Relaxed structures from a DFT study of an adatom of B on free-standing monolayer h-BN

They can include metastable forms and reference structures, such as a clean host or a free molecule. Learned potentials proposed many of the starting structures, and made any amorphous part.

A slab (B82N81, net moment 1 μB), relaxed in HSE06:
163
Lattice="22.4557 0 0 -11.2278 19.4472 0 0 0 16" pbc="T T F"
B 7.49 0.001 7.005
B 9.982 0.001 6.976
B 12.476 0 6.982
B 14.97 0.001 7.012
N 7.486 1.441 7.007
N 9.981 1.441 6.978
N 12.475 1.441 6.984
N 14.969 1.441 7.015
B 6.241 2.163 7.04
B 8.734 2.162 6.989
B 11.229 2.161 6.98
B 13.723 2.161 6.998
B 16.218 2.161 7.039
N 6.238 3.601 7.027
N 8.733 3.602 6.988
N 11.228 3.602 6.98
N 13.722 3.602 6.995
N 16.217 3.602 7.03
B 4.99 4.322 7.043
B 7.486 4.322 7.001
B 9.981 4.322 6.981
B 12.476 4.322 6.985
B 14.97 4.322 7.006
B 17.465 4.322 7.039
N -2.496 5.764 7.031
N -0.001 5.763 7.043
N 2.495 5.761 7.039
N 4.99 5.761 7.016
N 7.485 5.762 6.991
N 9.98 5.762 6.978
N 12.475 5.762 6.98
N 14.97 5.763 6.994
N 17.465 5.763 7.013
B -3.744 6.483 7.011
B -1.249 6.483 7.023
B 1.246 6.482 7.028
B 3.742 6.482 7.017
B 6.237 6.482 6.997
B 8.733 6.483 6.981
B 11.228 6.482 6.977
B 13.723 6.482 6.983
B 16.218 6.482 6.995
N -3.743 7.924 6.989
N -1.248 7.924 6.998
N 1.248 7.923 7.002
N 3.742 7.922 6.998
N 6.237 7.923 6.987
N 8.733 7.923 6.979
N 11.228 7.923 6.976
N 13.723 7.923 6.976
N 16.218 7.923 6.98
B -4.99 8.643 6.978
B -2.495 8.643 6.985
B 0 8.643 6.992
B 2.495 8.643 6.994
B 4.99 8.643 6.989
B 7.485 8.643 6.983
B 9.98 8.643 6.979
B 12.475 8.643 6.976
B 14.97 8.642 6.975
N -4.99 10.083 6.968
N -2.495 10.084 6.971
N 0 10.084 6.978
N 2.495 10.083 6.983
N 4.99 10.084 6.984
N 7.485 10.084 6.985
N 9.98 10.084 6.986
N 12.475 10.084 6.981
N 14.97 10.083 6.972
B -6.237 10.802 6.97
B -3.742 10.803 6.966
B -1.247 10.804 6.97
B 1.248 10.804 6.977
B 3.743 10.804 6.983
B 6.238 10.804 6.987
B 8.733 10.805 6.993
B 11.228 10.803 6.994
B 13.723 10.802 6.983
N -6.237 12.243 6.975
N -3.742 12.244 6.962
N -1.247 12.244 6.963
N 1.248 12.244 6.971
N 3.743 12.245 6.982
N 6.238 12.245 6.995
N 8.734 12.245 7.011
N 11.228 12.244 7.02
N 13.723 12.244 7
B -7.484 12.96 6.998
B -4.989 12.963 6.973
B -2.494 12.964 6.962
B 0 12.965 6.966
B 2.495 12.965 6.977
B 4.99 12.965 6.992
B 7.485 12.966 7.013
B 9.98 12.965 7.037
B 12.475 12.962 7.033
N -7.483 14.402 7.025
N -4.99 14.405 6.985
N -2.495 14.405 6.963
N 0 14.405 6.964
N 2.495 14.405 6.978
N 4.99 14.405 7
N 7.486 14.407 7.034
B -6.235 15.122 7.021
B -3.741 15.125 6.978
B -1.247 15.125 6.964
B 1.248 15.126 6.971
B 3.743 15.126 6.991
B 6.237 15.127 7.025
N -3.742 16.566 6.987
N -1.247 16.566 6.965
N 1.247 16.566 6.973
N 3.742 16.566 6.997
N 6.236 16.566 7.04
B -4.986 17.286 7.023
B -2.493 17.286 6.977
B 0.001 17.287 6.969
B 2.495 17.287 6.987
B 4.989 17.287 7.022
N -4.986 18.727 7.03
N -2.493 18.727 6.981
N 0 18.727 6.972
N 2.494 18.727 6.991
N 4.987 18.727 7.03
B 5.003 0.003 7.086
B 17.462 0.001 7.069
N 4.992 1.441 7.09
N 17.463 1.441 7.076
B 3.746 2.164 7.14
B 18.712 2.161 7.116
N -1.251 3.607 7.107
N 1.247 3.601 7.123
N 3.743 3.6 7.089
N 18.711 3.603 7.076
B -2.498 4.324 7.07
B -0.003 4.323 7.092
B 2.493 4.321 7.084
N 9.982 14.406 7.083
N 12.476 14.404 7.083
B 8.732 15.128 7.079
B 11.227 15.121 7.134
B 13.727 15.113 7.081
N -8.726 16.557 7.144
N -6.235 16.565 7.052
N 8.732 16.567 7.119
B -7.476 17.281 7.122
B 7.482 17.289 7.089
N -7.474 18.725 7.147
N 7.478 18.727 7.104
B 19.952 -0.001 7.202
N 2.497 1.438 7.243
N 19.955 1.444 7.196
B -1.251 2.168 7.203
B 1.232 2.166 7.232
N 11.231 16.566 7.24
B 9.968 17.298 7.229
B 2.539 0.013 7.276
N -0.008 1.463 7.308
B 12.487 17.242 7.274
N 9.957 18.722 7.307
N -9.943 18.705 7.504
B 22.393 0.036 7.628
B -10.337 18.931 9.038

A slab (B82N81, net moment 1 μB), relaxed in HSE06:
163
Lattice="22.4557 0 0 -11.2278 19.4472 0 0 0 16" pbc="T T F"
N -2.496 10.087 6.742
N 0 10.088 6.729
N 2.496 10.087 6.737
B -1.248 10.809 6.744
B 1.248 10.809 6.741
N -3.744 7.923 6.811
N -1.249 7.926 6.774
N 1.249 7.926 6.772
N 3.744 7.923 6.804
N 6.236 7.917 6.845
B -4.991 8.643 6.806
B -2.497 8.646 6.769
B 0 8.647 6.751
B 2.497 8.646 6.764
B 4.991 8.642 6.799
B 7.484 8.638 6.827
B 9.98 8.637 6.842
B 12.476 8.637 6.845
B 14.972 8.638 6.834
N -4.99 10.084 6.768
N 4.99 10.083 6.76
N 7.484 10.079 6.779
N 9.98 10.077 6.789
N 12.476 10.077 6.792
N 14.972 10.079 6.785
B -6.238 10.803 6.776
B -3.744 10.808 6.76
B 3.744 10.808 6.754
B 6.238 10.803 6.769
B 8.732 10.799 6.777
B 11.228 10.798 6.783
B 13.724 10.799 6.782
N -6.237 12.245 6.788
N -3.744 12.249 6.786
N 3.744 12.25 6.779
N 6.237 12.245 6.781
N 8.732 12.24 6.778
N 11.228 12.239 6.784
N 13.724 12.24 6.783
N -1.248 12.251 6.778
N 1.248 12.251 6.775
B -7.484 12.963 6.811
B -4.992 12.97 6.817
B -2.496 12.971 6.814
B 0 12.971 6.809
B 2.496 12.971 6.809
B 4.992 12.97 6.809
B 7.485 12.963 6.804
B 9.98 12.959 6.806
B 12.476 12.959 6.809
N -2.497 5.768 6.933
N 0 5.774 6.927
N 2.497 5.768 6.929
B -3.745 6.485 6.903
B -1.25 6.49 6.87
B 1.25 6.489 6.867
B 3.745 6.485 6.898
B 6.235 6.478 6.937
B 16.221 6.478 6.944
N 8.731 7.917 6.869
N 11.228 7.917 6.878
N 13.724 7.917 6.874
N 16.22 7.918 6.853
N -7.483 14.403 6.878
N -4.993 14.411 6.89
N -2.497 14.411 6.889
N 0 14.411 6.884
N 2.497 14.411 6.883
N 4.993 14.411 6.88
N 7.484 14.403 6.87
N 9.979 14.398 6.879
N 12.477 14.397 6.882
B -6.241 15.131 6.941
B -3.746 15.131 6.939
B -1.249 15.131 6.931
B 1.249 15.131 6.928
B 3.746 15.131 6.93
B 6.241 15.131 6.931
B 8.731 15.117 6.93
B 13.725 15.117 6.936
N 4.986 5.757 6.977
N 7.482 5.758 6.996
N 9.979 5.758 7
N 12.477 5.758 7.003
N 14.974 5.758 7.002
N 17.47 5.757 6.983
B 8.731 6.478 6.954
B 11.228 6.478 6.959
B 13.725 6.478 6.958
B 11.228 15.111 6.965
N -3.748 16.57 7.037
N -1.249 16.57 7.019
N 1.25 16.57 7.016
N 3.748 16.57 7.028
B 9.977 0 7.143
B 12.479 0 7.142
B 11.228 2.16 7.145
N 8.728 3.6 7.12
N 11.228 3.6 7.109
N 13.727 3.6 7.122
B -2.5 4.34 7.112
B 2.5 4.34 7.11
B 4.982 4.319 7.114
B 7.479 4.319 7.091
B 9.978 4.319 7.077
B 12.477 4.319 7.079
B 14.976 4.319 7.095
B 17.473 4.319 7.118
B 0 4.354 7.139
N -8.728 16.55 7.08
N 8.728 16.55 7.074
N -6.245 16.57 7.063
N 6.245 16.57 7.054
B -4.997 17.289 7.103
B -2.499 17.289 7.068
B 0 17.289 7.055
B 2.499 17.289 7.063
B 4.998 17.289 7.095
N -2.502 18.729 7.138
N 0 18.728 7.12
N 2.502 18.729 7.134
B 7.475 0 7.183
B 14.981 0 7.179
N 7.473 1.441 7.201
N 9.977 1.441 7.159
N 12.479 1.441 7.159
N 14.982 1.441 7.2
B 6.222 2.16 7.226
B 8.725 2.16 7.163
B 13.73 2.16 7.163
B 16.234 2.16 7.227
N -1.252 3.642 7.238
N 1.252 3.642 7.238
N 3.732 3.601 7.214
N 6.229 3.6 7.157
N 16.226 3.6 7.16
N 18.724 3.601 7.217
N 11.228 16.534 7.167
B -7.493 17.287 7.163
B 7.494 17.287 7.156
N -5.005 18.729 7.196
N 5.005 18.729 7.19
B 4.972 -0.001 7.288
B 17.484 -0.001 7.284
N 4.968 1.442 7.316
N 17.487 1.442 7.315
B 9.97 17.241 7.264
B 12.486 17.241 7.267
N -7.508 18.728 7.331
N 7.508 18.728 7.326
B 3.717 2.161 7.381
B 18.738 2.161 7.381
N 2.46 1.452 7.614
N 19.996 1.452 7.613
N -9.965 18.633 7.629
N 9.964 18.633 7.626
B -8.759 19.428 7.558
B 8.759 19.428 7.555
B -1.26 2.277 7.678
B 1.261 2.277 7.678
N 0 1.801 8.225
B 11.227 19.066 8.177
B -0.001 0.825 9.271

A slab (B82N81, charge -1), relaxed in r2SCAN+rVV10:
163
Lattice="22.4948 0 0 -11.2474 19.4811 0 0 0 16" pbc="T T F"
B -2.498 8.654 7.046
B 0 8.654 7.047
N -2.499 10.1 7.031
N 0 10.1 7.032
B -3.748 10.821 7.04
B -1.249 10.82 7.03
B 1.249 10.821 7.043
N -3.748 12.264 7.044
N -1.249 12.264 7.033
N 1.249 12.264 7.047
B -2.499 12.986 7.044
B 0 12.986 7.045
B 9.998 -0.001 7.121
N 9.998 1.443 7.128
B 8.747 2.164 7.138
B 11.249 2.164 7.138
N 8.749 3.608 7.134
N 11.248 3.608 7.133
B 7.496 4.328 7.143
B 9.998 4.329 7.126
B 12.5 4.328 7.141
N -2.499 5.771 7.118
N 0 5.771 7.118
N 2.5 5.773 7.135
N 4.999 5.772 7.137
N 7.499 5.773 7.125
N 9.998 5.774 7.117
N 12.497 5.773 7.122
N 14.997 5.772 7.134
N 17.496 5.773 7.133
B -3.746 6.488 7.103
B -1.249 6.487 7.093
B 1.248 6.488 7.104
B 3.747 6.491 7.119
B 6.247 6.493 7.12
B 8.748 6.495 7.115
B 11.249 6.495 7.113
B 13.75 6.493 7.117
B 16.25 6.491 7.116
N -3.749 7.936 7.063
N -1.249 7.935 7.052
N 1.25 7.936 7.065
N 3.749 7.937 7.087
N 6.249 7.938 7.102
N 8.748 7.939 7.106
N 11.248 7.939 7.104
N 13.747 7.938 7.098
N 16.247 7.937 7.083
B -4.997 8.656 7.064
B 2.498 8.656 7.067
B 4.998 8.659 7.089
B 7.498 8.661 7.103
B 9.998 8.662 7.105
B 12.498 8.661 7.1
B 14.998 8.659 7.085
N -4.998 10.101 7.05
N 2.499 10.101 7.054
N 4.999 10.103 7.082
N 7.499 10.104 7.103
N 9.998 10.105 7.108
N 12.497 10.104 7.1
N 14.997 10.103 7.077
B -6.247 10.823 7.066
B 3.749 10.823 7.071
B 6.248 10.827 7.099
B 8.748 10.83 7.113
B 11.248 10.83 7.112
B 13.748 10.827 7.094
N -6.247 12.266 7.074
N 3.748 12.266 7.078
N 6.248 12.268 7.114
N 8.748 12.271 7.132
N 11.248 12.271 7.13
N 13.748 12.268 7.109
B -7.497 12.991 7.105
B -4.997 12.987 7.067
B 2.499 12.987 7.071
B 4.998 12.991 7.109
B 7.498 12.996 7.144
B 9.998 12.999 7.148
B 12.498 12.996 7.14
N -7.494 14.43 7.135
N -4.995 14.429 7.088
N -2.498 14.428 7.059
N -0.001 14.428 7.06
N 2.497 14.429 7.091
N 4.995 14.43 7.138
B -6.246 15.153 7.131
B -3.748 15.151 7.084
B -1.249 15.151 7.067
B 1.249 15.151 7.086
B 3.747 15.153 7.134
N -3.745 16.593 7.108
N -1.249 16.593 7.086
N 1.247 16.593 7.109
B -2.498 17.316 7.104
B 0 17.316 7.104
N -2.497 18.758 7.12
N -0.001 18.758 7.12
B 5.001 -0.002 7.243
B 7.499 -0.001 7.151
B 12.497 -0.001 7.151
B 14.995 -0.002 7.243
N 7.5 1.443 7.158
N 12.496 1.443 7.157
B 6.246 2.162 7.194
B 13.75 2.162 7.194
N -1.249 3.606 7.23
N 1.253 3.611 7.249
N 3.752 3.608 7.233
N 6.25 3.608 7.174
N 13.746 3.608 7.173
N 16.245 3.608 7.232
B -0.002 4.319 7.196
B 2.495 4.324 7.206
B 4.994 4.325 7.181
B 15.002 4.325 7.179
B 17.501 4.324 7.205
B 19.998 4.319 7.197
N 7.496 14.434 7.188
N 9.998 14.438 7.187
N 12.5 14.434 7.185
B -8.744 15.159 7.19
B 6.246 15.159 7.193
B 8.746 15.166 7.227
B 11.25 15.166 7.225
N -6.24 16.592 7.173
N 3.742 16.592 7.175
B -7.492 17.318 7.248
B -4.996 17.316 7.153
B 2.497 17.316 7.154
B 4.994 17.318 7.25
N -4.992 18.758 7.177
N 2.494 18.758 7.177
N 5.004 1.442 7.253
N 14.992 1.442 7.253
B 3.743 2.159 7.303
B 16.254 2.159 7.304
N 18.743 3.611 7.25
N -8.736 16.592 7.258
N 6.238 16.592 7.261
N 8.743 16.6 7.308
N 11.254 16.6 7.306
B 9.998 17.319 7.312
N -7.484 18.756 7.298
N 4.985 18.756 7.299
N 2.51 1.444 7.416
N 17.486 1.444 7.418
B 1.238 2.16 7.393
B 18.758 2.16 7.395
B 21.246 2.155 7.409
B -9.982 17.332 7.38
B 7.483 17.332 7.382
N 9.998 18.762 7.363
B -8.744 19.472 7.434
B 6.245 19.472 7.435
N 0.012 1.464 7.501
N 19.984 1.464 7.503
N -9.955 18.74 7.563
N 7.456 18.741 7.565
B -11.222 19.467 7.836
B 8.723 19.467 7.839
B 9.998 19.218 8.97

A slab (B82N81, charge -1, net moment 2 μB), relaxed in r2SCAN+rVV10:
163
Lattice="22.4948 0 0 -11.2474 19.4811 0 0 0 16" pbc="T T F"
B 7.498 -0.001 7.223
B 9.997 -0.001 7.201
B 12.497 -0.001 7.202
B 14.996 -0.001 7.222
N -0.012 1.436 7.162
N 7.501 1.442 7.238
N 9.998 1.442 7.211
N 12.496 1.442 7.21
N 14.993 1.442 7.229
B 8.746 2.163 7.228
B 11.247 2.164 7.212
B 13.747 2.164 7.221
N 8.748 3.607 7.236
N 11.247 3.607 7.217
N 13.746 3.607 7.224
B 9.996 4.328 7.226
B 12.497 4.328 7.22
B 15 4.327 7.234
N 9.997 5.772 7.226
N 12.497 5.772 7.219
N 14.996 5.772 7.228
N 17.496 5.774 7.247
B -3.745 6.493 7.244
B 8.745 6.492 7.234
B 11.247 6.493 7.221
B 13.748 6.493 7.22
B 16.25 6.492 7.229
N -3.749 7.94 7.217
N -1.249 7.943 7.221
N 1.25 7.943 7.233
N 3.749 7.94 7.24
N 6.248 7.937 7.236
N 8.748 7.937 7.226
N 11.247 7.937 7.218
N 13.747 7.937 7.214
N 16.247 7.938 7.214
B -4.997 8.658 7.208
B -2.497 8.659 7.208
B 0.001 8.659 7.214
B 2.499 8.659 7.225
B 4.997 8.657 7.229
B 7.496 8.657 7.226
B 9.997 8.658 7.22
B 12.497 8.659 7.214
B 14.998 8.658 7.21
N -4.998 10.103 7.194
N -2.499 10.104 7.189
N 0 10.105 7.192
N 2.5 10.105 7.202
N 4.998 10.102 7.211
N 7.498 10.101 7.217
N 9.997 10.101 7.218
N 12.497 10.101 7.213
N 14.997 10.102 7.203
B -6.247 10.824 7.196
B -3.748 10.823 7.187
B -1.249 10.824 7.184
B 1.25 10.823 7.191
B 3.748 10.823 7.202
B 6.247 10.823 7.212
B 8.747 10.824 7.219
B 11.247 10.825 7.218
B 13.747 10.824 7.209
N -6.247 12.266 7.193
N -3.748 12.267 7.179
N -1.249 12.268 7.175
N 1.25 12.268 7.181
N 3.748 12.267 7.194
N 6.247 12.265 7.209
N 8.747 12.265 7.222
N 11.247 12.266 7.226
N 13.748 12.266 7.212
B -7.497 12.989 7.206
B -4.998 12.988 7.186
B -2.499 12.988 7.175
B 0 12.988 7.176
B 2.499 12.988 7.186
B 4.998 12.987 7.202
B 7.497 12.988 7.22
B 9.998 12.991 7.232
B 12.497 12.992 7.227
N -7.495 14.429 7.214
N -4.996 14.429 7.187
N -2.498 14.43 7.174
N 0 14.431 7.174
N 2.498 14.43 7.185
N 4.996 14.429 7.205
N 7.495 14.428 7.228
N 9.997 14.429 7.25
N 12.498 14.43 7.245
B -8.746 15.156 7.242
B -6.247 15.154 7.206
B -3.748 15.152 7.183
B -1.249 15.152 7.175
B 1.25 15.152 7.181
B 3.748 15.152 7.198
B 6.247 15.152 7.222
B 8.747 15.154 7.25
N -6.243 16.592 7.218
N -3.746 16.593 7.19
N -1.248 16.594 7.18
N 1.249 16.594 7.185
N 3.746 16.593 7.203
N 6.243 16.592 7.232
B -4.998 17.317 7.212
B -2.499 17.316 7.189
B 0 17.316 7.186
B 2.499 17.316 7.198
B 4.998 17.316 7.222
N -4.993 18.757 7.231
N -2.497 18.758 7.2
N 0 18.759 7.193
N 2.497 18.758 7.205
N 4.993 18.757 7.232
B 4.999 0 7.275
B 17.495 -0.001 7.259
B 19.993 -0.001 7.32
N 5.006 1.44 7.303
N 17.488 1.441 7.27
N 19.977 1.437 7.343
B 6.245 2.162 7.277
B 16.247 2.163 7.251
B 18.748 2.159 7.309
N 6.25 3.607 7.289
N 16.245 3.608 7.252
N 18.743 3.609 7.302
B -2.49 4.329 7.31
B 4.989 4.324 7.326
B 7.493 4.326 7.259
B 17.503 4.326 7.268
N -2.5 5.78 7.267
N 0.001 5.783 7.286
N 2.501 5.78 7.304
N 4.999 5.773 7.29
N 7.498 5.772 7.252
B -1.246 6.494 7.257
B 1.25 6.494 7.276
B 3.745 6.492 7.278
B 6.244 6.491 7.259
B 11.248 15.16 7.266
N -8.742 16.591 7.265
N 8.742 16.589 7.269
N 11.248 16.592 7.301
B -9.993 17.325 7.308
B -7.496 17.319 7.255
B 7.497 17.316 7.259
B 9.994 17.321 7.308
N 9.984 18.746 7.342
N -7.488 18.755 7.285
N 7.489 18.754 7.271
B 2.504 0.006 7.365
B -1.253 2.168 7.437
B 3.741 2.156 7.387
N -1.252 3.626 7.353
N 3.752 3.609 7.393
B 0.008 4.331 7.366
B 2.488 4.326 7.388
N -9.983 18.749 7.351
B -11.246 19.476 7.431
N 2.519 1.435 7.455
N 1.252 3.629 7.456
B 1.243 2.161 7.687
B 0.05 1.475 8.838

A slab (B82N81, charge -1), relaxed in HSE06:
163
Lattice="22.4557 0 0 -11.2278 19.4472 0 0 0 16" pbc="T T F"
N -3.742 7.922 7.048
N -1.247 7.921 7.045
B -4.988 8.641 7.047
B -2.494 8.639 7.036
B 0 8.639 7.043
N -4.99 10.083 7.035
N -2.495 10.082 7.022
N 0 10.082 7.029
B -3.742 10.802 7.029
B -1.247 10.801 7.025
B 1.247 10.802 7.04
N -3.742 12.243 7.037
N -1.247 12.243 7.03
N 1.247 12.243 7.046
B -2.495 12.963 7.041
B 0 12.963 7.045
B 9.98 -0.001 7.138
N 9.98 1.44 7.145
N 8.733 3.602 7.147
N 11.228 3.602 7.141
B 9.98 4.321 7.134
B 12.478 4.321 7.142
N -2.495 5.761 7.109
N 0 5.761 7.117
N 2.496 5.762 7.138
N 4.99 5.762 7.142
N 7.486 5.763 7.129
N 9.98 5.764 7.116
N 12.476 5.763 7.115
N 14.971 5.762 7.121
N 17.465 5.762 7.119
B -3.74 6.476 7.09
B -1.247 6.475 7.087
B 1.245 6.477 7.104
B 3.74 6.48 7.121
B 6.235 6.482 7.122
B 8.732 6.483 7.113
B 11.229 6.483 7.106
B 13.726 6.481 7.103
B 16.221 6.479 7.1
N 1.248 7.922 7.063
N 3.743 7.923 7.085
N 6.238 7.924 7.097
N 8.733 7.925 7.097
N 11.228 7.925 7.09
N 13.723 7.924 7.079
N 16.218 7.923 7.064
B 2.494 8.641 7.065
B 4.989 8.643 7.086
B 7.485 8.646 7.095
B 9.98 8.647 7.092
B 12.476 8.646 7.082
B 14.972 8.643 7.065
N 2.495 10.083 7.051
N 4.99 10.085 7.077
N 7.485 10.087 7.093
N 9.98 10.088 7.093
N 12.475 10.087 7.081
N 14.971 10.085 7.058
B -6.237 10.804 7.05
B 3.742 10.804 7.067
B 6.237 10.808 7.092
B 8.733 10.811 7.103
B 11.228 10.811 7.097
B 13.724 10.808 7.077
N -6.236 12.244 7.063
N 3.741 12.244 7.077
N 6.237 12.247 7.109
N 8.733 12.25 7.125
N 11.228 12.25 7.121
N 13.724 12.247 7.098
B -7.484 12.968 7.097
B -4.989 12.965 7.061
B 2.494 12.965 7.071
B 4.989 12.968 7.108
B 7.485 12.973 7.141
B 9.98 12.977 7.144
B 12.476 12.973 7.134
N -7.481 14.405 7.134
N -4.987 14.404 7.088
N -2.494 14.403 7.061
N -0.001 14.403 7.064
N 2.492 14.403 7.095
N 4.986 14.405 7.142
B -6.235 15.127 7.134
B -3.741 15.125 7.088
B -1.247 15.124 7.072
B 1.246 15.125 7.092
B 3.74 15.127 7.14
N -3.739 16.564 7.117
N -1.247 16.564 7.095
N 1.244 16.564 7.118
B -2.494 17.286 7.116
B -0.001 17.285 7.115
N -2.493 18.726 7.137
N -0.002 18.726 7.135
B 7.486 -0.001 7.169
B 12.475 -0.001 7.164
N 7.487 1.44 7.178
N 12.474 1.44 7.17
B 6.235 2.159 7.212
B 8.732 2.16 7.156
B 11.229 2.16 7.151
B 13.726 2.159 7.2
N -1.247 3.6 7.232
N 3.745 3.601 7.244
N 6.239 3.602 7.189
N 13.722 3.602 7.173
N 16.216 3.601 7.226
N 18.71 3.605 7.244
B -0.002 4.312 7.199
B 2.49 4.316 7.213
B 4.986 4.318 7.191
B 7.483 4.321 7.154
B 14.976 4.318 7.173
B 17.471 4.316 7.196
B 19.963 4.312 7.192
N 7.483 14.408 7.191
N 9.98 14.413 7.191
N 12.478 14.409 7.186
B -8.729 15.132 7.195
B 6.234 15.132 7.199
B 8.73 15.139 7.233
B 11.231 15.139 7.232
N -6.23 16.563 7.183
N 3.735 16.563 7.184
B -4.988 17.286 7.165
B 2.493 17.286 7.164
N -4.984 18.725 7.194
N 2.489 18.725 7.189
N 4.995 1.44 7.271
N 14.966 1.44 7.258
B 3.736 2.155 7.318
B 16.225 2.155 7.304
N 1.251 3.605 7.256
N -8.721 16.563 7.271
N 6.226 16.563 7.272
N 8.727 16.571 7.32
N 11.234 16.571 7.32
B -7.48 17.287 7.262
B 4.985 17.287 7.261
B 9.98 17.289 7.328
N -7.471 18.723 7.316
N 4.976 18.723 7.31
B -6.236 19.445 7.261
B 3.741 19.445 7.253
N 2.505 1.441 7.43
N 17.456 1.441 7.419
B 1.235 2.156 7.403
B 18.725 2.156 7.394
B 21.208 2.151 7.414
B -9.965 17.301 7.397
B 7.47 17.302 7.396
N 9.98 18.728 7.389
B 6.234 19.438 7.445
N 0.012 1.461 7.511
N 19.949 1.462 7.507
B -8.729 19.438 7.452
N -9.938 18.707 7.584
N 7.442 18.708 7.58
B -11.203 19.436 7.853
B 8.707 19.436 7.851
B 9.979 19.19 8.978

A slab (B82N81, charge -1, net moment 2 μB), relaxed in HSE06:
163
Lattice="22.4557 0 0 -11.2278 19.4472 0 0 0 16" pbc="T T F"
B 7.486 -0.001 7.237
B 9.981 -0.001 7.205
B 12.476 -0.001 7.199
B 14.971 -0.001 7.221
N 0.001 1.441 7.172
N 7.489 1.439 7.249
N 9.982 1.44 7.214
N 12.475 1.44 7.207
N 14.967 1.439 7.231
B 8.732 2.16 7.234
B 11.228 2.16 7.213
B 13.724 2.16 7.221
N 8.734 3.601 7.241
N 11.228 3.601 7.22
N 13.723 3.601 7.228
B 9.979 4.321 7.231
B 12.477 4.321 7.225
B 14.974 4.32 7.245
N 9.981 5.762 7.234
N 12.476 5.762 7.228
N 14.971 5.762 7.243
B 8.731 6.481 7.244
B 11.228 6.482 7.231
B 13.725 6.481 7.234
N -3.743 7.927 7.245
N 8.733 7.923 7.24
N 11.228 7.923 7.234
N 13.723 7.923 7.232
N 16.218 7.924 7.237
B -4.988 8.643 7.234
B -2.494 8.644 7.237
B 0 8.645 7.24
B 2.494 8.644 7.245
B 4.989 8.643 7.245
B 7.484 8.643 7.242
B 9.98 8.644 7.238
B 12.476 8.644 7.234
B 14.972 8.643 7.233
N -4.99 10.085 7.221
N -2.495 10.087 7.216
N 0 10.088 7.215
N 2.495 10.087 7.221
N 4.99 10.085 7.228
N 7.485 10.084 7.236
N 9.98 10.084 7.241
N 12.476 10.084 7.239
N 14.971 10.084 7.23
B -6.237 10.805 7.225
B -3.742 10.805 7.213
B -1.247 10.805 7.208
B 1.248 10.805 7.21
B 3.742 10.805 7.218
B 6.237 10.805 7.229
B 8.733 10.806 7.241
B 11.228 10.807 7.246
B 13.724 10.806 7.238
N -6.236 12.244 7.225
N -3.741 12.245 7.205
N -1.247 12.246 7.194
N 1.247 12.246 7.194
N 3.742 12.245 7.206
N 6.237 12.244 7.225
N 8.732 12.244 7.247
N 13.724 12.244 7.248
B -7.484 12.967 7.242
B -4.989 12.965 7.215
B -2.494 12.965 7.196
B 0 12.965 7.19
B 2.495 12.965 7.196
B 4.99 12.965 7.214
B 7.485 12.967 7.24
N -4.987 14.404 7.218
N -2.493 14.405 7.193
N 0 14.405 7.183
N 2.494 14.405 7.19
N 4.988 14.404 7.212
N 7.482 14.403 7.248
B -6.236 15.126 7.242
B -3.742 15.126 7.207
B -1.247 15.126 7.187
B 1.248 15.126 7.185
B 3.742 15.126 7.201
B 6.237 15.126 7.234
N -3.739 16.564 7.212
N -1.246 16.565 7.188
N 1.247 16.565 7.185
N 3.74 16.564 7.202
N 6.232 16.563 7.242
B -4.989 17.286 7.239
B -2.494 17.286 7.203
B 0 17.286 7.188
B 2.495 17.286 7.195
B 4.99 17.286 7.226
N -2.492 18.726 7.211
N 0 18.726 7.193
N 2.493 18.726 7.201
N 4.985 18.724 7.235
B 4.991 -0.001 7.295
B 17.466 -0.001 7.274
N 4.998 1.438 7.313
N 17.458 1.438 7.289
B 6.236 2.158 7.285
B 16.221 2.158 7.262
B 18.718 2.154 7.347
N 6.239 3.601 7.291
N 16.217 3.601 7.268
N 18.711 3.603 7.343
B 4.983 4.317 7.32
B 7.482 4.319 7.264
B 17.473 4.318 7.296
N -2.496 5.77 7.3
N 0 5.774 7.311
N 2.497 5.771 7.315
N 4.991 5.764 7.294
N 7.486 5.762 7.259
N 17.466 5.764 7.273
B -3.739 6.482 7.273
B -1.246 6.484 7.288
B 1.247 6.484 7.295
B 3.74 6.482 7.29
B 6.234 6.48 7.268
B 16.222 6.481 7.251
N -1.247 7.93 7.251
N 1.248 7.93 7.256
N 3.743 7.927 7.257
N 6.238 7.924 7.25
N 11.228 12.245 7.26
B 9.981 12.969 7.265
B 12.476 12.969 7.266
N -7.482 14.403 7.254
N 9.979 14.404 7.288
N 12.477 14.404 7.291
B -8.731 15.129 7.286
B 8.732 15.129 7.28
B 11.228 15.134 7.315
N -8.726 16.561 7.312
N -6.232 16.563 7.255
N 8.727 16.561 7.303
B -7.483 17.287 7.295
B 7.484 17.287 7.282
N -7.475 18.721 7.315
N -4.984 18.724 7.253
N 7.476 18.721 7.297
B 2.498 -0.001 7.386
B 19.959 -0.002 7.37
N 2.514 1.433 7.42
N 19.942 1.433 7.399
B 3.738 2.153 7.371
N -1.251 3.621 7.405
N 1.251 3.621 7.418
N 3.745 3.603 7.368
B -2.486 4.321 7.353
B 0.001 4.325 7.379
B 2.487 4.321 7.371
N 11.228 16.563 7.361
B -9.976 17.294 7.367
B 9.976 17.294 7.361
N -9.964 18.714 7.417
N 9.965 18.714 7.409
B 0 0 7.548
B -1.248 2.161 7.531
B 1.248 2.161 7.551
B -0.002 1.438 8.828
